Relaxed crystal structures

CrAu4 (I4/m), relaxed in r2SCAN:
{"group": "I4/m", "cell": {"a": 6.432, "c": 4.124}, "sites": [["Cr", "2a", 0, 0, 0], ["Au", "8h", 0.203, 0.397, 0]]}

NbAu3 (Cmcm), relaxed in r2SCAN:
{"group": "Cmcm", "cell": {"a": 2.755, "b": 21.501, "c": 4.703}, "sites": [["Nb", "4c", 0, 0.4044, 0.25], ["Au", "4c", 0, 0.0297, 0.25], ["Au", "4c", 0, 0.1545, 0.25], ["Au", "4c", 0, 0.7806, 0.25]]}

TiAu2 (Immm), relaxed in r2SCAN:
{"group": "Immm", "cell": {"a": 3.265, "b": 3.614, "c": 8.568}, "sites": [["Ti", "2a", 0, 0, 0], ["Au", "4i", 0, 0, 0.3358]]}

AuGa (Pnma), relaxed in r2SCAN:
{"group": "Pnma", "cell": {"a": 6.1, "b": 3.659, "c": 6.359}, "sites": [["Au", "4c", 0.0043, 0.25, 0.1886], ["Ga", "4c", 0.1793, 0.25, 0.5759]]}

TiCuAu (Imm2), relaxed in r2SCAN:
{"group": "Imm2", "cell": {"a": 3.186, "b": 3.41, "c": 8.319}, "sites": [["Ti", "2a", 0, 0, 0], ["Cu", "2a", 0, 0, 0.338], ["Au", "2a", 0, 0, 0.6743]]}

TiAu2 (Cmcm), relaxed in r2SCAN:
{"group": "Cmcm", "cell": {"a": 8.572, "b": 4.889, "c": 4.814}, "sites": [["Ti", "4c", 0, 0.2116, 0.25], ["Au", "8g", 0.3362, 0.2098, 0.25]]}
